Relaxed crystal structures

Sc6Ru5Sn (Immm), relaxed in r2SCAN:
{"group": "Immm", "cell": {"a": 4.564, "b": 6.613, "c": 13.639}, "sites": [["Sc", "4g", 0, 0.2254, 0], ["Sc", "8l", 0, 0.2623, 0.3256], ["Ru", "2b", 0, 0.5, 0.5], ["Ru", "4i", 0, 0, 0.1682], ["Ru", "4j", 0.5, 0, 0.3391], ["Sn", "2c", 0.5, 0.5, 0]]}

Sc2RuHg (P4/mmm), relaxed in r2SCAN:
{"group": "P4/mmm", "cell": {"a": 3.278, "c": 7.019}, "sites": [["Sc", "2g", 0, 0, 0.2167], ["Ru", "1c", 0.5, 0.5, 0], ["Hg", "1d", 0.5, 0.5, 0.5]]}

Sc2RuHg (Fm-3m), relaxed in r2SCAN:
{"group": "Fm-3m", "cell": {"a": 6.677}, "sites": [["Sc", "8c", 0.25, 0.25, 0.25], ["Ru", "4a", 0, 0, 0], ["Hg", "4b", 0.5, 0.5, 0.5]]}

Sc3CoRu2 (Cmmm), relaxed in r2SCAN:
{"group": "Cmmm", "cell": {"a": 4.482, "b": 13.464, "c": 3.199}, "sites": [["Sc", "2a", 0, 0, 0], ["Sc", "4i", 0, 0.3334, 0], ["Co", "2c", 0.5, 0, 0.5], ["Ru", "4j", 0, 0.165, 0.5]]}

Sc6Ru5In (Immm), relaxed in r2SCAN:
{"group": "Immm", "cell": {"a": 4.581, "b": 6.565, "c": 13.656}, "sites": [["Sc", "4g", 0, 0.2272, 0], ["Sc", "8l", 0, 0.2616, 0.3257], ["Ru", "2b", 0, 0.5, 0.5], ["Ru", "4i", 0, 0, 0.1679], ["Ru", "4j", 0.5, 0, 0.3385], ["In", "2c", 0.5, 0.5, 0]]}

LiSc3Ru2 (P4/mmm), relaxed in r2SCAN:
{"group": "P4/mmm", "cell": {"a": 3.223, "c": 10.838}, "sites": [["Li", "1a", 0, 0, 0], ["Sc", "1d", 0.5, 0.5, 0.5], ["Sc", "2h", 0.5, 0.5, 0.2155], ["Ru", "2g", 0, 0, 0.3467]]}

LiSc3Ru2 (P-3m1), relaxed in r2SCAN:
{"group": "P-3m1", "cell": {"a": 4.557, "c": 5.655}, "sites": [["Li", "1a", 0, 0, 0], ["Sc", "1b", 0, 0, 0.5], ["Sc", "2d", "1/3", "2/3", 0.8196], ["Ru", "2d", "1/3", "2/3", 0.3273]]}

Li9Sc26Ru18 (P4mm), relaxed in MS2:
{"group": "P4mm", "cell": {"a": 9.627, "c": 10.641}, "sites": [["Li", "1b", 0.5, 0.5, 0], ["Li", "4d", 0.1591, 0.1591, 0.0011], ["Li", "4f", 0.1623, 0.5, 0.0016], ["Sc", "4e", 0.3235, 0, 0.2071], ["Sc", "4d", 0.3327, 0.3327, 0.2082], ["Ru", "1b", 0.5, 0.5, 0.3437], ["Ru", "4d", 0.1685, 0.1685, 0.3435], ["Ru", "4f", 0.1655, 0.5, 0.3413], ["Sc", "1a", 0, 0, 0.4809], ["Sc", "4e", 0.3343, 0, 0.4952], ["Sc", "4d", 0.3338, 0.3338, 0.4979], ["Ru", "1b", 0.5, 0.5, 0.6558], ["Ru", "4d", 0.1673, 0.1673, 0.6475], ["Ru", "4f", 0.167, 0.5, 0.6528], ["Sc", "1a", 0, 0, 0.7741], ["Sc", "4e", 0.332, 0, 0.786], ["Sc", "4d", 0.3326, 0.3326, 0.7902]]}

Li9Sc26Ru18 (Cm), relaxed in MS2:
{"group": "Cm", "cell": {"a": 13.624, "b": 13.606, "c": 10.599, "beta": 90.06}, "sites": [["Li", "2a", 0, 0, 0.2], ["Li", "2a", 0.8363, 0, -0.0023], ["Li", "2a", 0.5019, 0, -0.0032], ["Li", "4b", 0.0001, 0.1601, -0.0019], ["Li", "4b", 0.3363, 0.1702, -0.0032], ["Li", "4b", 0.1685, 0.3325, -0.0023], ["Sc", "2a", 0.3341, 0, 0.2033], ["Sc", "2a", 0.6677, 0, 0.2053], ["Sc", "4b", 0.1634, 0.1596, 0.2009], ["Sc", "4b", 0.8366, 0.164, 0.2031], ["Sc", "4b", 0.0012, 0.332, 0.2041], ["Ru", "2a", 0.1692, 0, 0.3416], ["Ru", "2a", 0.8325, 0, 0.3398], ["Ru", "2a", 0.5006, 0, 0.3401], ["Ru", "4b", 0.0009, 0.1675, 0.3391], ["Ru", "4b", 0.3334, 0.1665, 0.3379], ["Ru", "4b", 0.1676, 0.332, 0.3383], ["Sc", "2a", 0.0003, 0, 0.4835], ["Sc", "2a", 0.3352, 0, 0.4956], ["Sc", "2a", 0.667, 0, 0.4956], ["Sc", "4b", 0.1677, 0.167, 0.4931], ["Sc", "4b", 0.8339, 0.1671, 0.4934], ["Sc", "4b", 0.0008, 0.3335, 0.4955], ["Ru", "2a", 0.1682, 0, 0.6462], ["Ru", "2a", 0.8343, 0, 0.6475], ["Ru", "2a", 0.5008, 0, 0.6533], ["Ru", "4b", 0.0014, 0.1666, 0.6479], ["Ru", "4b", 0.3343, 0.1663, 0.6515], ["Ru", "4b", 0.1675, 0.3329, 0.6509], ["Sc", "2a", 0.0022, 0, 0.7782], ["Sc", "2a", 0.3334, 0, 0.7894], ["Sc", "2a", 0.6681, 0, 0.7876], ["Sc", "4b", 0.1677, 0.165, 0.7862], ["Sc", "4b", 0.8346, 0.1663, 0.7853], ["Sc", "4b", 0.0015, 0.3323, 0.7886]]}

Sc17Ru9Hg9 (P4mm), relaxed in MS2:
{"group": "P4mm", "cell": {"a": 9.829, "c": 6.855}, "sites": [["Hg", "1b", 0.5, 0.5, 0], ["Hg", "4d", 0.1566, 0.1566, 0.0006], ["Hg", "4f", 0.1644, 0.5, 0.0019], ["Sc", "4e", 0.3264, 0, 0.2786], ["Sc", "4d", 0.3322, 0.3322, 0.278], ["Ru", "1b", 0.5, 0.5, 0.5002], ["Ru", "4d", 0.1722, 0.1722, 0.4991], ["Ru", "4f", 0.1661, 0.5, 0.4974], ["Sc", "1a", 0, 0, 0.6702], ["Sc", "4e", 0.3327, 0, 0.7183], ["Sc", "4d", 0.3323, 0.3323, 0.7216]]}

Sc17Ru9Hg9 (Cm), relaxed in MS2:
{"group": "Cm", "cell": {"a": 13.895, "b": 13.815, "c": 6.912, "beta": 89.91}, "sites": [["Hg", "2a", 0, 0, 0.26], ["Hg", "2a", 0.8298, 0, -0.0106], ["Hg", "2a", 0.4976, 0, 0.0094], ["Hg", "4b", -0.0044, 0.1702, -0.0109], ["Hg", "4b", 0.3319, 0.1689, 0.0085], ["Hg", "4b", 0.1657, 0.3301, 0.0083], ["Sc", "2a", 0.3305, 0, 0.2839], ["Sc", "2a", 0.6654, 0, 0.2853], ["Sc", "4b", 0.1594, 0.1582, 0.275], ["Sc", "4b", 0.8346, 0.1624, 0.2802], ["Sc", "4b", -0.0017, 0.3314, 0.2855], ["Ru", "2a", 0.1671, 0, 0.5037], ["Ru", "2a", 0.8281, 0, 0.5081], ["Ru", "2a", 0.4972, 0, 0.503], ["Ru", "4b", -0.0017, 0.1684, 0.5059], ["Ru", "4b", 0.3307, 0.1659, 0.4997], ["Ru", "4b", 0.1646, 0.3312, 0.4997], ["Sc", "2a", -0.0013, 0, 0.7024], ["Sc", "2a", 0.3313, 0, 0.7295], ["Sc", "2a", 0.6634, 0, 0.7256], ["Sc", "4b", 0.1666, 0.1639, 0.7213], ["Sc", "4b", 0.8291, 0.1689, 0.7185], ["Sc", "4b", -0.0014, 0.3343, 0.7253]]}
